Relaxed surfaces of CaGeO3 (Pnma)

Miller indices refer to the conventional cell with roughly a = 5.3 Å, b = 7.4 Å, c = 5.3 Å. A slab's termination, or an adsorbate's site, needn't be the most stable one. Unless it was free, the lattice is the bulk crystal's, which may come from another functional.

A (120) slab with OH added as an adsorbate (12 Ca, 12 Ge, 1 H and 37 O atoms, net moment 1 μB), relaxed in r2SCAN with the first 38 atoms held:
62
Lattice="5.2609 0 0 0 12.9314 0 0 0 23.9408" pbc="T T F"
O 5.128 1.154 5.819
O 0.446 7.684 5.906
Ca 0.041 12.028 6.746
Ca 5.249 5.688 6.868
Ge 5.227 2.257 7.084
O 2.942 5.575 7.071
Ge 5.204 8.716 7.14
O 3.851 9.826 7.106
O 2.317 12.016 7.057
O 1.027 3.628 7.402
O 3.685 2.891 7.711
O 1.204 9.658 7.953
Ge 2.644 4.374 8.328
Ge 2.68 10.809 8.313
Ca 2.67 0.884 8.42
O 4.849 7.491 8.439
O 0.389 1.152 8.484
Ca 2.541 7.552 8.471
O 4.221 11.879 8.89
O 1.43 5.663 9.188
O 4.126 5.084 9.422
O 1.513 11.864 9.586
O 3.04 9.631 9.753
Ca 0.004 3.166 9.898
O 2.281 3.258 9.866
Ge 0.048 0.002 10.012
Ge 5.241 6.462 10.039
Ca 0.064 9.938 10.109
O 3.818 1.096 10.408
O 1.105 7.898 10.57
O 3.736 7.255 10.87
O 1.187 1.125 11.033
Ca 2.694 5.214 11.332
Ge 2.678 2.219 11.429
Ge 2.61 8.691 11.401
Ca 2.634 11.987 11.543
O 4.912 11.895 11.575
O 0.41 5.522 11.688
O 4.144 3.322 11.85
O 1.5 10.055 12.012
O 4.109 9.457 12.179
O 1.59 3.284 12.528
O 3.061 1.062 12.876
Ca 5.184 7.585 12.947
O 2.257 7.673 13.033
Ca 0.087 1.273 13.097
Ge 0.047 4.321 13.096
Ge 5.251 10.7 13.091
O 3.796 5.434 13.516
O 0.995 12.18 13.74
O 3.635 11.43 13.905
O 1.192 5.329 14.309
Ge 2.557 6.427 14.306
O 4.973 3.127 14.376
O 0.281 9.496 14.364
Ca 2.722 3.284 14.56
Ge 2.446 12.411 14.709
Ca 2.61 9.386 14.763
O 2.511 1.143 15.144
O 3.013 7.36 15.63
O 2.284 11.354 16.164
H 1.443 11.469 16.619

A (120) slab (12 Ca, 12 Ge and 36 O atoms), relaxed in r2SCAN with the first 38 atoms held:
60
Lattice="5.2609 0 0 0 12.9314 0 0 0 23.9408" pbc="T T F"
O 5.128 1.154 5.819
O 0.446 7.684 5.906
Ca 0.041 12.028 6.746
Ca 5.249 5.688 6.868
Ge 5.227 2.257 7.084
O 2.942 5.575 7.071
Ge 5.204 8.716 7.14
O 3.851 9.826 7.106
O 2.317 12.016 7.057
O 1.027 3.628 7.402
O 3.685 2.891 7.711
O 1.204 9.658 7.953
Ge 2.644 4.374 8.328
Ge 2.68 10.809 8.313
Ca 2.67 0.884 8.42
O 4.849 7.491 8.439
O 0.389 1.152 8.484
Ca 2.541 7.552 8.471
O 4.221 11.879 8.89
O 1.43 5.663 9.188
O 4.126 5.084 9.422
O 1.513 11.864 9.586
O 3.04 9.631 9.753
Ca 0.004 3.166 9.898
O 2.281 3.258 9.866
Ge 0.048 0.002 10.012
Ge 5.241 6.462 10.039
Ca 0.064 9.938 10.109
O 3.818 1.096 10.408
O 1.105 7.898 10.57
O 3.736 7.255 10.87
O 1.187 1.125 11.033
Ca 2.694 5.214 11.332
Ge 2.678 2.219 11.429
Ge 2.61 8.691 11.401
Ca 2.634 11.987 11.543
O 4.912 11.895 11.575
O 0.41 5.522 11.688
O 4.144 3.289 11.855
O 1.497 10.069 12.018
O 4.062 9.489 12.251
O 1.591 3.273 12.551
O 3.021 1.069 12.956
Ca 0.04 1.338 13.023
Ca 5.172 7.6 12.971
O 2.219 7.663 13.002
Ge 0.048 4.344 13.128
Ge 0.015 10.779 13.113
O 3.833 5.494 13.486
O 1.055 12.262 13.728
O 3.657 11.525 14.039
O 1.219 5.328 14.333
Ge 2.574 6.437 14.301
O 4.949 3.138 14.386
O 0.312 9.579 14.371
Ge 2.596 12.896 14.356
Ca 2.619 9.464 14.574
Ca 2.672 3.125 14.696
O 3.083 7.468 15.533
O 2.498 1.068 15.621

A (120) slab (12 Ca, 12 Ge and 36 O atoms), relaxed in HSE06+D4 with the first 38 atoms held:
60
Lattice="5.2609 0 0 0 12.9314 0 0 0 23.9408" pbc="T T F"
O 5.128 1.154 5.819
O 0.446 7.684 5.906
Ca 0.041 12.028 6.746
Ca 5.249 5.688 6.868
Ge 5.227 2.257 7.084
O 2.942 5.575 7.071
Ge 5.204 8.716 7.14
O 3.851 9.826 7.106
O 2.317 12.016 7.057
O 1.027 3.628 7.402
O 3.685 2.891 7.711
O 1.204 9.658 7.953
Ge 2.644 4.374 8.328
Ge 2.68 10.809 8.313
Ca 2.67 0.884 8.42
O 4.849 7.491 8.439
O 0.389 1.152 8.484
Ca 2.541 7.552 8.471
O 4.221 11.879 8.89
O 1.43 5.663 9.188
O 4.126 5.084 9.422
O 1.513 11.864 9.586
O 3.04 9.631 9.753
Ca 0.004 3.166 9.898
O 2.281 3.258 9.866
Ge 0.048 0.002 10.012
Ge 5.241 6.462 10.039
Ca 0.064 9.938 10.109
O 3.818 1.096 10.408
O 1.105 7.898 10.57
O 3.736 7.255 10.87
O 1.187 1.125 11.033
Ca 2.694 5.214 11.332
Ge 2.678 2.219 11.429
Ge 2.61 8.691 11.401
Ca 2.634 11.987 11.543
O 4.912 11.895 11.575
O 0.41 5.522 11.688
O 4.136 3.296 11.845
O 1.492 10.068 12.002
O 4.055 9.494 12.24
O 1.586 3.263 12.54
O 3.031 1.062 12.937
Ca 5.181 7.624 12.929
Ca 0.036 1.355 13.005
O 2.212 7.666 12.99
Ge 0.052 4.355 13.113
Ge 0.012 10.791 13.092
O 3.869 5.541 13.472
O 1.05 12.274 13.703
O 3.645 11.526 14.026
O 1.267 5.297 14.307
Ge 2.584 6.443 14.279
O 0.317 9.596 14.343
Ge 2.589 12.898 14.33
O 4.93 3.156 14.359
Ca 2.609 9.468 14.562
Ca 2.666 3.125 14.682
O 3.053 7.479 15.517
O 2.482 1.073 15.587

A (120) slab with OH added as an adsorbate (12 Ca, 12 Ge, 1 H and 37 O atoms, net moment 1 μB), relaxed in HSE06+D4 with the first 38 atoms held:
62
Lattice="5.2609 0 0 0 12.9314 0 0 0 23.9408" pbc="T T F"
O 5.128 1.154 5.819
O 0.446 7.684 5.906
Ca 0.041 12.028 6.746
Ca 5.249 5.688 6.868
Ge 5.227 2.257 7.084
O 2.942 5.575 7.071
Ge 5.204 8.716 7.14
O 3.851 9.826 7.106
O 2.317 12.016 7.057
O 1.027 3.628 7.402
O 3.685 2.891 7.711
O 1.204 9.658 7.953
Ge 2.644 4.374 8.328
Ge 2.68 10.809 8.313
Ca 2.67 0.884 8.42
O 4.849 7.491 8.439
O 0.389 1.152 8.484
Ca 2.541 7.552 8.471
O 4.221 11.879 8.89
O 1.43 5.663 9.188
O 4.126 5.084 9.422
O 1.513 11.864 9.586
O 3.04 9.631 9.753
Ca 0.004 3.166 9.898
O 2.281 3.258 9.866
Ge 0.048 0.002 10.012
Ge 5.241 6.462 10.039
Ca 0.064 9.938 10.109
O 3.818 1.096 10.408
O 1.105 7.898 10.57
O 3.736 7.255 10.87
O 1.187 1.125 11.033
Ca 2.694 5.214 11.332
Ge 2.678 2.219 11.429
Ge 2.61 8.691 11.401
Ca 2.634 11.987 11.543
O 4.912 11.895 11.575
O 0.41 5.522 11.688
O 4.138 3.319 11.847
O 1.5 10.057 11.997
O 4.112 9.457 12.156
O 1.591 3.286 12.51
O 3.057 1.05 12.885
Ca 5.194 7.606 12.915
O 2.255 7.684 13.022
Ca 0.078 1.286 13.076
Ge 0.058 4.331 13.082
Ge 5.243 10.707 13.066
O 3.811 5.454 13.503
O 0.979 12.194 13.733
O 3.617 11.416 13.87
O 1.221 5.325 14.279
Ge 2.566 6.439 14.283
O 0.281 9.508 14.333
O 4.98 3.142 14.353
Ca 2.738 3.307 14.523
Ge 2.45 12.427 14.659
Ca 2.583 9.398 14.767
O 2.554 1.16 15.079
O 3.007 7.374 15.605
O 2.3 11.402 16.136
H 1.487 11.555 16.621
